Relaxed surfaces of NaGaP (C2/m)

Miller indices refer to the conventional cell with roughly a = 9.6 Å, b = 3.9 Å, c = 7.0 Å, beta = 100.2°. A slab's termination, or an adsorbate's site, needn't be the most stable one. Unless it was free, the lattice is the bulk crystal's, which may come from another functional.

A (11-1) slab (10 Ga, 10 Na and 10 P atoms), relaxed in PBEsol:
30
Lattice="5.1448 0 0 -2.5761 7.5888 0 0 0 29.6573" pbc="T T F"
Na 1.932 5.346 7.41
P -0.635 6.481 7.985
Ga 3.296 0.764 8.068
P 1.92 2.617 8.61
Ga 0.5 0.606 8.812
Na -0.661 3.765 9.174
Na 0.376 6.69 10.748
Ga 1.883 2.321 11.038
P 0.376 0.334 11.239
P 0.409 4.049 11.876
Ga 4.093 2.05 12.147
Na 2.958 5.213 12.467
Na 1.554 0.635 13.903
Ga 0.432 3.783 14.281
P 4.111 1.771 14.556
P -1.013 5.539 15.102
Ga 2.666 3.527 15.376
Na 1.544 6.675 15.754
Na 0.14 2.097 17.19
Ga -0.995 5.26 17.51
P 2.689 3.261 17.781
P 2.722 6.976 18.418
Ga 1.215 4.989 18.62
Na 2.722 0.62 18.909
Na 3.759 3.545 20.483
Ga 2.598 6.704 20.845
P 1.178 4.693 21.047
Ga -0.199 6.546 21.589
P 3.733 0.829 21.673
Na 1.166 1.964 22.247

A (001) slab (4 Ga, 4 Na and 4 P atoms), relaxed in PBEsol:
12
Lattice="3.8471 0 0 -1.9235 4.7717 0 0 0 26.5238" pbc="T T F"
Na 1.924 3.985 7.527
P 0 1.979 8.182
Ga 1.924 1.202 9.445
Ga 0 3.554 10.148
P 1.924 2.786 11.396
Na 0 0.762 12.189
Na 1.924 2.783 14.335
P 0 0.759 15.128
Ga 0 4.763 16.376
Ga 0 2.343 17.079
P 1.924 1.566 18.342
Na 1.924 4.332 18.997

A (201) slab (8 Ga, 8 Na and 8 P atoms), relaxed in PBEsol:
24
Lattice="3.8471 0 0 -1.9235 9.1598 0 0 0 28.5628" pbc="T T F"
Na 1.924 7.673 7.57
P 1.924 0.427 8.355
Ga 0 1.749 8.451
P 1.924 5.413 9.279
Ga 0 4.01 9.442
Na 0 7.344 10.374
Na 1.924 1.592 11.096
Ga 1.924 5.013 11.748
P 0 3.56 11.955
P 0 8.548 12.954
Ga 1.924 7.089 13.15
Na 0 1.322 13.973
Na 0 4.713 14.59
Ga 0 8.106 15.413
P 1.924 6.647 15.609
P 0 2.475 16.608
Ga 1.924 1.022 16.815
Na 1.924 4.443 17.467
Na 1.924 7.851 18.189
Ga 0 2.025 19.121
P 1.924 0.623 19.284
Ga 0 4.286 20.112
P 1.924 5.608 20.208
Na 0 7.522 20.993

A (401) slab (20 Ga, 20 Na and 20 P atoms), relaxed in PBEsol:
60
Lattice="7.6942 0 0 -1.9235 15.6169 0 0 0 26.0566" pbc="T T F"
Na -0.015 0.497 7.567
Na 3.862 0.499 7.568
Ga 3.847 11.767 8.422
P 2.048 13.537 8.728
P 5.645 13.538 8.73
P 1.922 2.181 8.753
P 5.773 2.19 8.764
Ga -0.001 12.548 8.863
Ga 0.002 3.466 9.136
Ga 3.845 3.455 9.138
Na 5.621 9.449 9.514
Na 2.073 9.45 9.514
Na -0.001 15.24 10.281
Na 3.846 15.205 10.265
Ga 3.845 5.439 10.599
Ga 0.002 5.456 10.597
P 0 11.12 10.722
P 1.932 6.847 10.78
P 5.763 6.843 10.775
Ga 2.024 12.527 11.049
Ga 5.669 12.527 11.05
P 3.847 11.002 11.177
Na 1.917 2.703 11.677
Na 5.776 2.689 11.677
Na -0.001 8.516 12.115
Na 3.847 8.415 12.408
P 3.848 4.429 12.939
P -0.002 4.45 12.944
Ga 1.916 14.214 12.924
Ga 5.777 14.213 12.927
P 1.922 0.073 13.071
P 5.772 0.052 13.066
Ga 1.93 5.904 13.086
Ga 5.763 5.905 13.083
Na -0.001 11.704 13.602
Na 3.848 11.603 13.895
Na -0.006 1.812 14.333
Na 3.853 1.799 14.333
P -0.001 9.116 14.833
Ga 1.822 7.591 14.961
Ga 5.871 7.591 14.96
P 1.915 13.272 15.23
P 5.778 13.276 15.235
P 3.847 8.998 15.288
Ga 0.001 14.68 15.411
Ga 3.845 14.662 15.413
Na 0 4.914 15.745
Na 3.847 4.878 15.729
Na 1.774 10.668 16.496
Na 5.92 10.669 16.496
Ga 1.925 1.047 16.872
Ga 5.768 1.036 16.874
Ga 3.847 7.571 17.147
P -0.003 2.312 17.246
P 3.848 2.321 17.257
P 1.799 6.582 17.282
P 5.895 6.581 17.28
Ga -0.001 8.351 17.587
Na 1.908 4.003 18.442
Na 5.785 4.004 18.443

A (11-2) slab (10 Ga, 10 Na and 10 P atoms), relaxed in PBEsol:
30
Lattice="5.1448 0 0 1.1304 9.6183 0 0 0 26.2226" pbc="T T F"
P 5.608 5.565 7.623
Ga 1.845 3.651 7.783
Na 3.023 6.668 7.798
Na 3.082 0.697 8.2
P 0.505 1.85 8.336
Ga 4.217 3.749 8.524
Ga 5.596 6.131 9.98
P 4.144 8.069 10.134
Na 1.567 9.351 10.358
Na 1.514 3.025 10.849
P 4.084 4.351 10.896
Ga 2.659 6.278 11.111
Ga 4.146 8.613 12.522
P 1.55 0.897 12.763
Na 4.103 2.194 12.951
Na 5.277 5.528 13.272
P 2.686 6.825 13.46
Ga 1.22 8.727 13.7
Ga 1.577 1.444 15.112
P 5.297 3.371 15.326
Na 2.722 4.697 15.373
Na 3.799 7.989 15.864
P 1.222 9.271 16.089
Ga 3.785 1.591 16.242
Ga 5.163 3.973 17.699
P 3.731 5.872 17.886
Na 1.153 7.025 18.023
Na 1.213 1.054 18.425
Ga 2.391 4.071 18.44
P 3.773 2.157 18.6

A (51-1) slab (14 Ga, 14 Na and 14 P atoms), relaxed in PBEsol:
42
Lattice="8.0141 0 0 -2.6669 9.31 0 0 0 26.3282" pbc="T T F"
P -0.265 3.912 7.4
Na 5.29 5.463 7.73
Ga 1.604 5.146 7.83
Na 5.861 1.93 8.282
P 3.239 3.601 8.615
Ga 1.054 2.58 8.778
Ga 3.987 8.21 8.912
P 1.727 7.057 9.092
Na -0.916 8.416 9.282
Na -0.315 5.096 10.248
Ga 3.09 5.375 10.381
P 5.241 6.395 10.459
P 6.11 0.513 10.803
Ga 0.175 1.631 10.925
Na 3.589 2.016 11.052
Na 1.57 7.944 11.862
Ga 4.883 8.158 12.031
P 1.664 0.048 12.085
P 0.003 3.418 12.527
Ga 2.094 4.626 12.552
Na 5.477 4.868 12.822
Na 6.037 1.528 13.506
Ga 1.407 1.771 13.776
P 3.498 2.979 13.801
P 1.836 6.349 14.243
Ga 3.965 7.549 14.297
Na -0.737 7.762 14.466
Na -0.088 4.38 15.276
Ga 3.325 4.765 15.403
P 5.404 5.884 15.525
P 6.274 0.002 15.869
Ga 0.41 1.022 15.948
Na 3.815 1.301 16.08
Na 1.75 7.29 17.046
P -0.893 8.649 17.236
Ga 4.861 7.496 17.417
Ga 2.447 3.817 17.551
P 0.262 2.795 17.713
Na 5.654 4.467 18.046
Ga 1.896 1.25 18.498
Na 6.225 0.934 18.598
P 3.765 2.484 18.928

A (010) slab (12 Ga, 12 Na and 12 P atoms), relaxed in PBEsol:
36
Lattice="7.0304 0 0 1.6652 9.3971 0 0 0 24.4377" pbc="T T F"
Na 4.897 1.175 7.259
Na 3.799 8.222 7.259
P 1.962 1.654 7.473
Ga 0.629 3.486 7.529
Ga 8.067 5.911 7.529
P 6.734 7.743 7.473
P 6.028 3.035 9.213
P 2.668 6.362 9.213
Ga 0.611 1.093 9.366
Na 3.169 3.499 9.381
Na 5.526 5.898 9.381
Ga 8.084 8.304 9.366
Na 4.837 1.156 11.187
Ga 7.34 3.564 11.221
Ga 1.356 5.833 11.221
Na 3.858 8.241 11.187
P 1.932 1.694 11.336
P 6.764 7.703 11.336
P 5.931 3.005 13.102
P 2.764 6.392 13.102
Ga 0.523 1.134 13.217
Ga 8.172 8.263 13.217
Na 3.026 3.542 13.251
Na 5.67 5.855 13.251
Na 4.694 1.199 15.057
Ga 7.252 3.605 15.071
Ga 1.444 5.792 15.071
Na 4.002 8.198 15.057
P 1.835 1.664 15.224
P 6.86 7.733 15.224
Ga 7.234 1.213 16.909
Ga 1.461 8.185 16.909
P 5.901 3.044 16.965
P 2.794 6.353 16.965
Na 2.966 3.524 17.178
Na 5.729 5.873 17.178
